Relaxed point defects in InZr4N3 (P63/mmc)

Each is one defect in a periodic cell, named by the atoms that it adds and removes. Nearby atoms may have rearranged, and its site needn't be the most stable one. Unless it was free, the lattice is the bulk crystal's, which may come from another functional.

One interstitial He atom (HeIn6N18Zr24), relaxed in r2SCAN with the lattice free:
49
Lattice="-4.9058 -2.8323 0 4.9058 -2.8323 0 0 0 25.6236" pbc="T T T"
Zr -0.008 -3.772 1.315
Zr 1.635 -0.953 1.315
Zr -1.627 -0.94 1.315
N -3.271 -1.888 2.563
N 0 -1.888 2.576
N 3.271 -1.888 2.576
Zr -1.577 -2.866 3.867
Zr 1.635 -2.765 3.867
Zr -0.058 -0.034 3.867
He -3.271 -1.888 4.847
In -0.103 -3.717 6.487
In 1.635 -1.063 6.487
In -1.533 -0.885 6.487
Zr -4.896 -2.827 8.969
Zr -1.645 -2.827 8.969
Zr 1.635 -2.844 8.969
N -3.271 -1.888 10.234
N 0 -1.888 10.231
N 3.271 -1.888 10.231
Zr -3.271 -3.774 11.498
Zr 0.002 -3.777 11.498
Zr -1.637 -0.945 11.498
N -1.635 -2.832 12.85
N 1.635 -2.832 12.85
N 0 0 12.85
Zr -3.271 -1.888 14.206
Zr 0 -1.888 14.205
Zr 3.271 -1.888 14.205
N -0.001 -3.776 15.472
N -1.635 -0.944 15.472
N 1.635 -0.945 15.472
Zr -4.905 -2.832 16.731
Zr -1.636 -2.832 16.731
Zr 1.635 -2.833 16.731
In -3.271 -1.888 19.219
In 0 -1.888 19.218
In 3.271 -1.888 19.218
Zr -1.635 -2.832 21.705
Zr 1.635 -2.833 21.705
Zr 0 0 21.705
N -3.271 -3.77 22.962
N 0.005 -3.78 22.962
N -1.641 -0.947 22.962
Zr -3.271 -1.888 24.242
Zr 0 -1.888 24.223
Zr 3.271 -1.888 24.223
N -1.635 -2.833 25.589
N 1.635 -2.831 25.589
N -0.001 0 25.589

One interstitial F atom (FIn14N42Zr56), relaxed in r2SCAN with the lattice free:
113
Lattice="6.5326 5.6574 0 1.6331 -8.4861 0 0 0 -25.6136" pbc="T T T"
Zr 1.636 -6.609 -24.27
Zr 3.27 -3.782 -24.276
Zr 6.535 -3.775 -24.276
Zr 4.896 -0.951 -24.276
Zr 1.634 -0.948 -24.27
Zr 3.266 1.878 -24.27
Zr 6.534 1.878 -24.289
N 1.634 -4.743 -23.017
N 4.902 -4.724 -23.004
N 3.265 -1.893 -23.004
N 6.535 -1.891 -23.004
N 1.634 0.936 -22.994
N 4.882 0.946 -23.017
N 6.552 3.775 -23.017
Zr 1.638 -2.871 -21.764
Zr 6.502 0.007 -21.764
Zr 4.929 2.842 -21.764
Zr 3.271 -5.668 -21.722
Zr 4.901 -2.836 -21.718
Zr 0.003 -0.003 -21.722
Zr 3.263 -0.008 -21.722
In 1.446 -6.497 -19.298
In 1.633 -1.169 -19.298
In 3.457 1.986 -19.298
In 3.301 -3.833 -19.208
In 6.564 -3.722 -19.208
In 4.836 -0.953 -19.208
In 6.534 1.878 -19.211
F 1.634 0.936 -17.788
Zr 3.266 -5.654 -16.685
Zr 1.638 -2.835 -16.688
Zr 4.901 -2.836 -16.68
Zr 3.277 -0.012 -16.685
Zr 6.533 -0.011 -16.688
Zr 4.898 2.824 -16.688
Zr 6.525 5.644 -16.685
N 1.648 -4.724 -15.413
N 4.886 -4.723 -15.411
N 3.273 -1.88 -15.411
N 6.542 -1.905 -15.411
N 4.892 0.925 -15.413
N 6.529 3.777 -15.413
N 1.634 0.936 -15.297
Zr 6.534 1.878 -14.151
Zr 1.617 -6.601 -14.132
Zr 3.268 -3.778 -14.134
Zr 6.532 -3.779 -14.134
Zr 1.637 -0.969 -14.132
Zr 4.901 -0.952 -14.134
Zr 3.282 1.89 -14.132
N 3.267 -5.663 -12.783
N 1.634 -2.835 -12.78
N 4.901 -2.836 -12.778
N 3.269 -0.008 -12.783
N 6.535 -0.007 -12.78
N 4.9 2.82 -12.78
N 6.532 5.649 -12.783
Zr 1.634 -4.719 -11.42
Zr 4.9 -4.72 -11.418
Zr 3.269 -1.894 -11.418
Zr 6.532 -1.894 -11.418
Zr 1.634 0.935 -11.426
Zr 4.903 0.934 -11.42
Zr 6.531 3.763 -11.42
N 1.633 -6.608 -10.153
N 3.267 -3.778 -10.152
N 6.533 -3.779 -10.152
N 1.635 -0.951 -10.153
N 4.901 -0.951 -10.152
N 3.268 1.88 -10.153
N 6.534 1.878 -10.151
Zr 3.266 -5.667 -8.887
Zr 1.634 -2.836 -8.886
Zr 4.901 -2.836 -8.886
Zr 0.004 -0.007 -8.887
Zr 3.266 -0.005 -8.887
Zr 6.534 -0.007 -8.886
Zr 4.901 2.821 -8.886
In 1.635 -4.723 -6.397
In 4.899 -4.723 -6.399
In 3.267 -1.891 -6.399
In 6.536 -1.894 -6.399
In 1.634 0.935 -6.396
In 4.899 0.936 -6.397
In 6.534 3.765 -6.397
Zr 3.268 -5.664 -3.907
Zr 1.635 -2.836 -3.91
Zr 4.901 -2.836 -3.911
Zr 3.268 -0.008 -3.907
Zr 6.533 -0.008 -3.91
Zr 4.9 2.822 -3.91
Zr 6.533 5.65 -3.907
N 1.634 -6.609 -2.643
N 3.267 -3.778 -2.642
N 6.533 -3.779 -2.642
N 4.901 -0.951 -2.642
N 1.635 -0.95 -2.643
N 3.267 1.879 -2.643
N 6.534 1.878 -2.643
Zr 1.635 -4.724 -1.377
Zr 4.902 -4.722 -1.374
Zr 3.267 -1.895 -1.374
Zr 6.533 -1.892 -1.374
Zr 1.634 0.935 -1.373
Zr 4.899 0.936 -1.377
Zr 6.535 3.766 -1.377
N 3.266 -5.666 -0.017
N 1.636 -2.836 -0.019
N 4.901 -2.836 -0.015
N 0.002 -0.008 -0.017
N 3.267 -0.006 -0.017
N 6.533 -0.009 -0.019
N 4.9 2.823 -0.019

One interstitial O atom (In14N42OZr56), relaxed in r2SCAN with the lattice free:
113
Lattice="6.5295 5.6547 0 1.6324 -8.4821 0 0 0 -25.6629" pbc="T T T"
Zr 1.626 -6.602 -24.376
Zr 3.267 -3.765 -24.363
Zr 6.518 -3.784 -24.365
Zr 1.629 -0.959 -24.363
Zr 4.878 -0.943 -24.363
Zr 3.269 1.881 -24.365
Zr 6.517 1.889 -24.365
N 1.628 -4.729 -23.089
N 4.904 -4.711 -23.112
N 3.258 -1.889 -23.097
N 6.532 -1.881 -23.089
N 1.614 0.942 -23.089
N 4.879 0.947 -23.112
N 6.521 3.751 -23.112
Zr 3.289 -5.641 -21.815
Zr 1.626 -2.834 -21.82
Zr 4.892 -2.831 -21.82
Zr 3.256 -0.003 -21.82
Zr 6.491 0.013 -21.815
Zr 4.89 2.823 -21.82
Zr 6.523 5.615 -21.815
O 1.626 -6.602 -20.941
In 3.265 -3.766 -19.266
In 6.514 -3.78 -19.265
In 1.629 -0.957 -19.266
In 4.88 -0.945 -19.266
In 3.267 1.876 -19.265
In 6.522 1.891 -19.265
In 1.626 -6.602 -18.883
Zr 3.289 -5.638 -16.707
Zr 1.628 -2.836 -16.737
Zr 4.893 -2.828 -16.737
Zr 3.253 -0.004 -16.737
Zr 6.489 0.012 -16.707
Zr 4.89 2.823 -16.747
Zr 6.526 5.613 -16.707
N 1.624 -4.717 -15.45
N 3.258 -1.889 -15.462
N 6.524 -1.89 -15.45
N 1.626 0.94 -15.45
N 4.903 -4.708 -15.449
N 4.877 0.944 -15.449
N 6.524 3.751 -15.449
Zr 1.626 -6.602 -14.187
Zr 3.255 -3.771 -14.185
Zr 6.522 -3.773 -14.185
Zr 4.889 -0.951 -14.185
Zr 1.63 -0.946 -14.185
Zr 3.258 1.879 -14.185
Zr 6.524 1.881 -14.185
N 3.258 -5.659 -12.827
N 1.625 -2.833 -12.828
N 4.891 -2.832 -12.828
N 8.155 -2.832 -12.827
N 3.257 -0.004 -12.828
N 6.523 -0.004 -12.827
N 4.89 2.823 -12.828
Zr 1.626 -4.718 -11.47
Zr 4.89 -4.716 -11.47
Zr 3.258 -1.889 -11.47
Zr 6.524 -1.888 -11.47
Zr 1.624 0.939 -11.47
Zr 4.889 0.938 -11.47
Zr 6.524 3.765 -11.47
N 1.626 -6.602 -10.205
N 3.257 -3.774 -10.203
N 6.523 -3.774 -10.203
N 1.626 -0.946 -10.203
N 4.891 -0.947 -10.203
N 3.258 1.881 -10.203
N 6.522 1.88 -10.203
Zr 3.258 -5.659 -8.933
Zr 1.626 -2.832 -8.934
Zr 4.89 -2.832 -8.934
Zr 8.155 -2.832 -8.933
Zr 3.258 -0.004 -8.934
Zr 6.523 -0.004 -8.933
Zr 4.89 2.823 -8.933
In 1.626 -4.716 -6.442
In 4.89 -4.718 -6.442
In 3.258 -1.889 -6.443
In 6.522 -1.889 -6.442
In 1.626 0.937 -6.442
In 4.891 0.938 -6.442
In 6.522 3.767 -6.442
Zr 3.257 -5.659 -3.953
Zr 1.626 -2.832 -3.95
Zr 4.891 -2.831 -3.95
Zr 8.155 -2.831 -3.953
Zr 3.257 -0.004 -3.95
Zr 6.523 -0.005 -3.953
Zr 4.89 2.823 -3.952
N 1.626 -6.602 -2.682
N 3.257 -3.776 -2.685
N 6.523 -3.776 -2.685
N 1.624 -0.945 -2.685
N 4.892 -0.947 -2.685
N 3.259 1.882 -2.685
N 6.521 1.881 -2.685
Zr 1.623 -4.716 -1.416
Zr 4.887 -4.717 -1.413
Zr 3.258 -1.889 -1.41
Zr 6.523 -1.892 -1.416
Zr 1.628 0.94 -1.416
Zr 4.892 0.935 -1.413
Zr 6.524 3.768 -1.413
N 3.255 -5.656 -0.064
N 1.627 -2.839 -0.058
N 4.896 -2.827 -0.058
N 3.251 -0.002 -0.058
N 6.522 -0.009 -0.064
N 4.89 2.823 -0.068
N 6.527 5.651 -0.064

One interstitial Li atom (In14LiN42Zr56), relaxed in r2SCAN with the lattice free:
113
Lattice="6.5366 5.6609 0 1.6342 -8.4913 0 0 0 -25.5745" pbc="T T T"
N 3.268 -5.67 -25.565
N 1.633 -2.841 -25.562
N 4.906 -2.841 -25.562
N 0.002 -0.007 -25.565
N 3.27 -0.006 -25.562
N 6.539 -0.01 -25.565
N 4.904 2.821 -25.566
Zr 1.635 -6.613 -24.208
Zr 3.27 -3.784 -24.203
Zr 6.536 -3.783 -24.205
Zr 1.634 -0.952 -24.203
Zr 4.904 -0.952 -24.203
Zr 3.27 1.877 -24.205
Zr 6.538 1.879 -24.205
N 1.635 -4.726 -22.938
N 4.904 -4.727 -22.939
N 3.269 -1.896 -22.937
N 6.538 -1.896 -22.938
N 1.635 0.935 -22.938
N 4.904 0.935 -22.939
N 6.537 3.765 -22.939
Zr 3.269 -5.67 -21.672
Zr 1.635 -2.839 -21.671
Zr 4.903 -2.84 -21.671
Zr 0.001 -0.009 -21.672
Zr 3.27 -0.009 -21.671
Zr 6.538 -0.009 -21.672
Zr 4.904 2.821 -21.671
In 1.635 -6.613 -19.182
In 3.268 -3.784 -19.182
In 6.539 -3.783 -19.182
In 1.635 -0.95 -19.182
In 4.905 -0.953 -19.182
In 3.269 1.879 -19.182
In 6.537 1.877 -19.182
Zr 3.269 -5.67 -16.693
Zr 1.635 -2.839 -16.694
Zr 4.903 -2.84 -16.694
Zr 0.001 -0.009 -16.693
Zr 3.27 -0.009 -16.694
Zr 6.538 -0.009 -16.693
Zr 4.904 2.821 -16.693
N 1.635 -4.726 -15.426
N 4.904 -4.727 -15.425
N 3.269 -1.896 -15.427
N 6.538 -1.896 -15.426
N 1.635 0.935 -15.426
N 4.904 0.935 -15.425
N 6.537 3.765 -15.425
Zr 1.635 -6.613 -14.156
Zr 3.27 -3.784 -14.161
Zr 6.536 -3.783 -14.159
Zr 1.634 -0.952 -14.161
Zr 4.904 -0.952 -14.161
Zr 3.27 1.877 -14.159
Zr 6.538 1.879 -14.159
N 3.268 -5.67 -12.8
N 1.633 -2.841 -12.802
N 4.906 -2.841 -12.802
N 0.002 -0.007 -12.8
N 3.27 -0.006 -12.802
N 6.539 -0.01 -12.8
N 4.904 2.821 -12.798
Zr 3.269 -1.896 -11.46
Zr 1.634 -4.725 -11.438
Zr 4.897 -4.735 -11.446
Zr 6.538 -1.897 -11.438
Zr 1.637 0.935 -11.438
Zr 4.914 0.934 -11.446
Zr 6.533 3.775 -11.446
N 1.635 -6.613 -10.183
N 3.254 -3.796 -10.189
N 6.537 -3.779 -10.178
N 4.922 -0.96 -10.189
N 1.632 -0.932 -10.189
N 3.267 1.876 -10.178
N 6.541 1.877 -10.178
Zr 3.26 -5.681 -8.872
Zr 4.873 -2.861 -8.935
Zr 1.632 -2.802 -8.935
Zr 8.167 -2.826 -8.872
Zr 3.304 -0.025 -8.935
Zr 6.552 -0.011 -8.872
Zr 4.904 2.821 -8.904
Li 1.635 -6.613 -6.395
In 4.875 -4.822 -6.395
In 1.646 -4.316 -6.395
In 6.177 -2.092 -6.395
In 3.269 -1.896 -6.395
In 1.985 0.72 -6.395
In 5.001 0.957 -6.395
In 6.469 3.838 -6.395
Zr 3.26 -5.681 -3.918
Zr 4.873 -2.861 -3.855
Zr 1.632 -2.802 -3.855
Zr 8.167 -2.826 -3.918
Zr 3.304 -0.025 -3.855
Zr 6.552 -0.011 -3.918
Zr 4.904 2.822 -3.886
N 1.635 -6.613 -2.606
N 3.254 -3.796 -2.601
N 6.537 -3.779 -2.612
N 4.922 -0.96 -2.601
N 1.632 -0.932 -2.601
N 3.267 1.876 -2.612
N 6.541 1.877 -2.612
Zr 1.634 -4.725 -1.351
Zr 6.538 -1.897 -1.351
Zr 1.637 0.935 -1.351
Zr 4.897 -4.735 -1.344
Zr 3.269 -1.896 -1.33
Zr 4.914 0.934 -1.344
Zr 6.533 3.775 -1.344

One interstitial C atom (CIn14N42Zr56), relaxed in r2SCAN with the lattice free:
113
Lattice="6.5282 5.6536 0 1.6321 -8.4804 0 0 0 -25.6165" pbc="T T T"
Zr 1.604 -6.589 -24.279
Zr 3.265 -3.796 -24.266
Zr 6.551 -3.76 -24.266
Zr 1.639 -0.975 -24.279
Zr 4.876 -0.933 -24.266
Zr 3.288 1.902 -24.279
Zr 6.529 1.882 -24.281
N 1.633 0.939 -23.173
N 1.636 -4.718 -23.011
N 4.9 -4.712 -23.014
N 3.266 -1.891 -23.014
N 6.526 -1.886 -23.014
N 4.893 0.939 -23.011
N 6.531 3.77 -23.011
Zr 3.268 -5.702 -21.683
Zr 1.636 -2.846 -21.745
Zr 4.897 -2.83 -21.748
Zr 0.039 0.023 -21.683
Zr 3.224 0.018 -21.683
Zr 6.514 0.003 -21.745
Zr 4.91 2.835 -21.745
C 1.633 0.939 -20.476
In 3.279 -3.76 -19.203
In 6.512 -3.766 -19.203
In 4.901 -0.963 -19.203
In 6.529 1.882 -19.234
In 1.58 -6.566 -19.149
In 1.631 -1.008 -19.149
In 3.321 1.911 -19.149
Zr 3.263 -5.649 -16.666
Zr 1.63 -2.831 -16.694
Zr 4.897 -2.83 -16.686
Zr 3.273 -0.005 -16.666
Zr 6.53 0 -16.694
Zr 4.9 2.822 -16.694
Zr 6.523 5.645 -16.666
N 1.628 -4.708 -15.413
N 4.904 -4.709 -15.411
N 3.267 -1.896 -15.411
N 6.521 -1.885 -15.411
N 1.633 0.939 -15.411
N 4.905 0.941 -15.413
N 6.527 3.758 -15.413
Zr 1.634 -6.599 -14.145
Zr 3.263 -3.773 -14.147
Zr 6.531 -3.773 -14.147
Zr 1.633 -0.945 -14.145
Zr 4.898 -0.943 -14.147
Zr 3.265 1.881 -14.145
Zr 6.529 1.882 -14.148
N 3.266 -5.657 -12.788
N 1.633 -2.829 -12.786
N 4.897 -2.83 -12.789
N 0.001 -0.002 -12.788
N 3.265 -0.004 -12.788
N 6.529 -0.003 -12.786
N 4.897 2.824 -12.786
Zr 1.633 -4.714 -11.43
Zr 4.899 -4.715 -11.43
Zr 3.264 -1.889 -11.43
Zr 6.529 -1.885 -11.43
Zr 1.633 0.939 -11.429
Zr 4.897 0.94 -11.43
Zr 6.53 3.766 -11.43
N 1.633 -6.599 -10.162
N 3.265 -3.771 -10.162
N 6.528 -3.772 -10.162
N 1.634 -0.945 -10.162
N 4.898 -0.946 -10.162
N 3.265 1.882 -10.162
N 6.529 1.882 -10.163
Zr 3.264 -5.656 -8.892
Zr 1.633 -2.83 -8.889
Zr 4.897 -2.83 -8.892
Zr 0.001 -0.004 -8.892
Zr 3.266 -0.002 -8.892
Zr 6.53 -0.002 -8.889
Zr 4.897 2.823 -8.889
In 1.633 -4.714 -6.402
In 4.897 -4.715 -6.402
In 3.265 -1.887 -6.402
In 6.53 -1.887 -6.402
In 1.633 0.939 -6.406
In 4.897 0.939 -6.402
In 6.529 3.766 -6.402
Zr 3.263 -5.659 -3.915
Zr 1.634 -2.829 -3.914
Zr 4.897 -2.83 -3.914
Zr 0.004 -0.003 -3.915
Zr 3.264 0 -3.915
Zr 6.53 -0.004 -3.914
Zr 4.896 2.824 -3.914
N 6.529 1.882 -2.651
N 1.634 -6.599 -2.646
N 3.268 -3.774 -2.648
N 6.53 -3.769 -2.648
N 1.633 -0.945 -2.646
N 4.894 -0.946 -2.648
N 3.265 1.881 -2.646
Zr 1.635 -4.709 -1.382
Zr 4.901 -4.713 -1.384
Zr 3.264 -1.891 -1.384
Zr 6.527 -1.885 -1.384
Zr 1.633 0.939 -1.372
Zr 4.901 0.936 -1.382
Zr 6.524 3.765 -1.382
N 3.266 -5.655 -0.022
N 1.641 -2.833 -0.024
N 4.897 -2.83 -0.013
N 3.266 -0.004 -0.022
N 6.523 -0.008 -0.024
N 4.896 2.832 -0.024
N 6.527 5.65 -0.022

One interstitial P atom (In14N42PZr56), relaxed in r2SCAN with the lattice free:
113
Lattice="6.5454 5.6685 0 1.6364 -8.5027 0 0 0 -25.6309" pbc="T T T"
N 3.274 -5.675 -25.602
N 1.633 -2.833 -25.602
N 4.915 -2.833 -25.602
N 0.001 -0.001 -25.611
N 3.271 0 -25.604
N 6.547 -0.004 -25.604
N 4.912 2.835 -25.604
Zr 1.64 -6.615 -24.255
Zr 6.546 -3.778 -24.255
Zr 1.636 -0.948 -24.255
Zr 3.274 -3.78 -24.244
Zr 4.91 -0.946 -24.244
Zr 3.274 1.888 -24.244
Zr 6.546 1.888 -24.244
N 1.636 -4.728 -22.982
N 4.913 -4.725 -22.982
N 3.272 -1.889 -22.982
N 6.549 -1.891 -22.985
N 1.636 0.942 -22.985
N 4.91 0.943 -22.982
N 6.546 3.78 -22.985
Zr 3.273 -5.669 -21.717
Zr 1.638 -2.835 -21.717
Zr 4.91 -2.837 -21.717
Zr 0.001 -0.001 -21.719
Zr 3.274 -0.002 -21.719
Zr 6.547 -0.001 -21.719
Zr 4.91 2.833 -21.719
In 1.638 -6.616 -19.232
In 3.274 -3.78 -19.232
In 6.548 -3.779 -19.232
In 1.635 -0.946 -19.232
In 4.91 -0.948 -19.232
In 3.272 1.889 -19.232
In 6.548 1.889 -19.232
Zr 3.273 -5.669 -16.748
Zr 1.638 -2.835 -16.748
Zr 4.91 -2.837 -16.748
Zr 0.001 -0.001 -16.745
Zr 3.274 -0.002 -16.745
Zr 6.547 -0.001 -16.745
Zr 4.91 2.833 -16.745
N 1.636 -4.728 -15.483
N 4.913 -4.725 -15.483
N 3.272 -1.889 -15.483
N 6.549 -1.891 -15.48
N 1.636 0.942 -15.48
N 4.91 0.943 -15.483
N 6.546 3.78 -15.48
Zr 1.64 -6.615 -14.209
Zr 3.274 -3.78 -14.22
Zr 6.546 -3.778 -14.209
Zr 1.636 -0.948 -14.209
Zr 4.91 -0.946 -14.221
Zr 3.274 1.888 -14.221
Zr 6.546 1.888 -14.221
N 3.274 -5.675 -12.863
N 1.633 -2.833 -12.863
N 4.915 -2.833 -12.863
N 0.001 -0.001 -12.854
N 3.271 0 -12.861
N 6.547 -0.004 -12.861
N 4.912 2.835 -12.861
Zr 1.638 -4.711 -11.512
Zr 4.897 -4.732 -11.512
Zr 3.286 -1.899 -11.512
Zr 6.546 -1.887 -11.49
Zr 1.641 0.942 -11.49
Zr 4.91 0.943 -11.515
Zr 6.543 3.775 -11.49
N 3.274 -3.78 -10.261
N 4.918 -0.941 -10.254
N 3.274 1.879 -10.254
N 6.539 1.892 -10.254
N 1.639 -6.621 -10.244
N 6.551 -3.776 -10.244
N 1.632 -0.944 -10.244
Zr 3.281 -5.653 -8.988
Zr 1.649 -2.85 -8.988
Zr 4.892 -2.838 -8.988
Zr 3.296 -0.015 -8.974
Zr 6.547 0.025 -8.974
Zr 4.887 2.82 -8.974
Zr 0.001 -0.001 -8.883
In 1.756 -4.901 -6.417
In 5.004 -4.534 -6.417
In 3.062 -1.905 -6.417
In 6.036 -1.636 -6.417
P 0.001 -0.001 -6.417
In 4.91 0.943 -6.417
In 2.113 1.258 -6.417
In 6.581 3.208 -6.417
Zr 0.001 -0.001 -3.95
Zr 3.296 -0.015 -3.86
Zr 6.547 0.025 -3.86
Zr 4.887 2.82 -3.86
Zr 3.281 -5.653 -3.846
Zr 1.649 -2.85 -3.846
Zr 4.892 -2.838 -3.846
N 1.639 -6.621 -2.589
N 3.274 -3.78 -2.573
N 6.551 -3.776 -2.589
N 1.632 -0.944 -2.589
N 4.918 -0.941 -2.579
N 3.274 1.879 -2.579
N 6.539 1.892 -2.579
Zr 1.638 -4.711 -1.322
Zr 4.897 -4.732 -1.322
Zr 3.286 -1.899 -1.322
Zr 6.546 -1.887 -1.344
Zr 1.641 0.942 -1.344
Zr 4.91 0.943 -1.319
Zr 6.543 3.775 -1.344

One interstitial Cu atom (CuIn14N42Zr56), relaxed in r2SCAN with the lattice free:
113
Lattice="6.5406 5.6643 0 1.6352 -8.4965 0 0 0 -25.5511" pbc="T T T"
Zr 1.637 -6.598 -24.221
Zr 3.271 -3.767 -24.219
Zr 6.542 -3.766 -24.219
Zr 1.636 -0.935 -24.223
Zr 4.907 -0.936 -24.221
Zr 3.272 1.897 -24.219
Zr 6.541 1.897 -24.221
N 1.636 -4.711 -22.954
N 4.907 -4.711 -22.953
N 3.272 -1.878 -22.954
N 6.542 -1.878 -22.954
N 1.636 0.953 -22.954
N 4.907 0.953 -22.954
N 6.542 3.785 -22.954
Zr 1.636 -8.488 -21.688
Zr 3.271 -5.655 -21.688
Zr 1.636 -2.823 -21.688
Zr 4.907 -2.822 -21.688
Zr 3.271 0.009 -21.688
Zr 6.542 0.009 -21.688
Zr 4.907 2.841 -21.688
In 1.636 -6.6 -19.199
In 3.271 -3.766 -19.199
In 6.543 -3.768 -19.199
In 1.636 -0.935 -19.199
In 4.906 -0.934 -19.199
In 3.27 1.897 -19.199
In 6.542 1.898 -19.199
Zr 1.636 -8.488 -16.709
Zr 3.271 -5.655 -16.71
Zr 1.636 -2.823 -16.709
Zr 4.907 -2.822 -16.71
Zr 3.271 0.009 -16.709
Zr 6.542 0.009 -16.709
Zr 4.907 2.841 -16.71
N 1.636 -4.711 -15.443
N 4.907 -4.711 -15.445
N 3.272 -1.878 -15.443
N 6.542 -1.878 -15.443
N 1.636 0.953 -15.443
N 4.907 0.953 -15.443
N 6.542 3.785 -15.443
Zr 1.637 -6.598 -14.177
Zr 3.271 -3.767 -14.179
Zr 6.542 -3.766 -14.179
Zr 1.636 -0.935 -14.174
Zr 4.907 -0.936 -14.177
Zr 3.272 1.897 -14.179
Zr 6.541 1.897 -14.177
N 1.638 -8.489 -12.817
N 3.268 -5.656 -12.82
N 1.637 -2.82 -12.817
N 4.907 -2.819 -12.82
N 3.269 0.009 -12.817
N 6.542 0.009 -12.815
N 4.909 2.839 -12.82
Zr 1.631 -4.699 -11.465
Zr 4.907 -4.711 -11.483
Zr 3.273 -1.878 -11.455
Zr 6.555 -1.88 -11.465
Zr 4.899 0.943 -11.465
Zr 1.635 0.955 -11.455
Zr 6.541 3.784 -11.455
N 1.64 -6.603 -10.196
N 6.568 -3.773 -10.209
N 3.264 -3.741 -10.209
N 1.636 -0.935 -10.199
N 4.901 -0.936 -10.196
N 3.253 1.878 -10.209
N 6.543 1.903 -10.197
Zr 3.267 -5.608 -8.966
Zr 4.95 -2.842 -8.966
Zr 4.868 2.814 -8.966
Zr 1.63 -2.798 -8.877
Zr 0.026 0.003 -8.877
Zr 3.253 -0.009 -8.877
Zr 6.542 0.009 -8.928
In 4.907 -4.711 -6.423
In 1.554 -4.645 -6.423
In 3.673 -2.124 -6.423
In 6.64 -1.841 -6.423
Cu 1.636 -0.935 -6.423
In 4.89 0.849 -6.423
In 1.647 1.424 -6.423
In 6.129 3.56 -6.423
Zr 1.63 -2.798 -3.969
Zr 0.026 0.003 -3.969
Zr 3.253 -0.009 -3.969
Zr 3.267 -5.608 -3.88
Zr 4.95 -2.842 -3.88
Zr 6.542 0.009 -3.918
Zr 4.868 2.814 -3.88
N 1.64 -6.603 -2.65
N 6.568 -3.773 -2.637
N 3.264 -3.741 -2.637
N 1.636 -0.935 -2.647
N 4.901 -0.936 -2.65
N 3.253 1.878 -2.637
N 6.543 1.903 -2.65
Zr 1.631 -4.699 -1.381
Zr 4.907 -4.711 -1.363
Zr 3.273 -1.878 -1.391
Zr 6.555 -1.88 -1.381
Zr 4.899 0.943 -1.381
Zr 1.635 0.955 -1.391
Zr 6.541 3.784 -1.391
N 1.638 -8.489 -0.03
N 3.268 -5.656 -0.026
N 1.637 -2.82 -0.03
N 4.907 -2.819 -0.026
N 3.269 0.009 -0.03
N 6.542 0.009 -0.031
N 4.909 2.839 -0.026
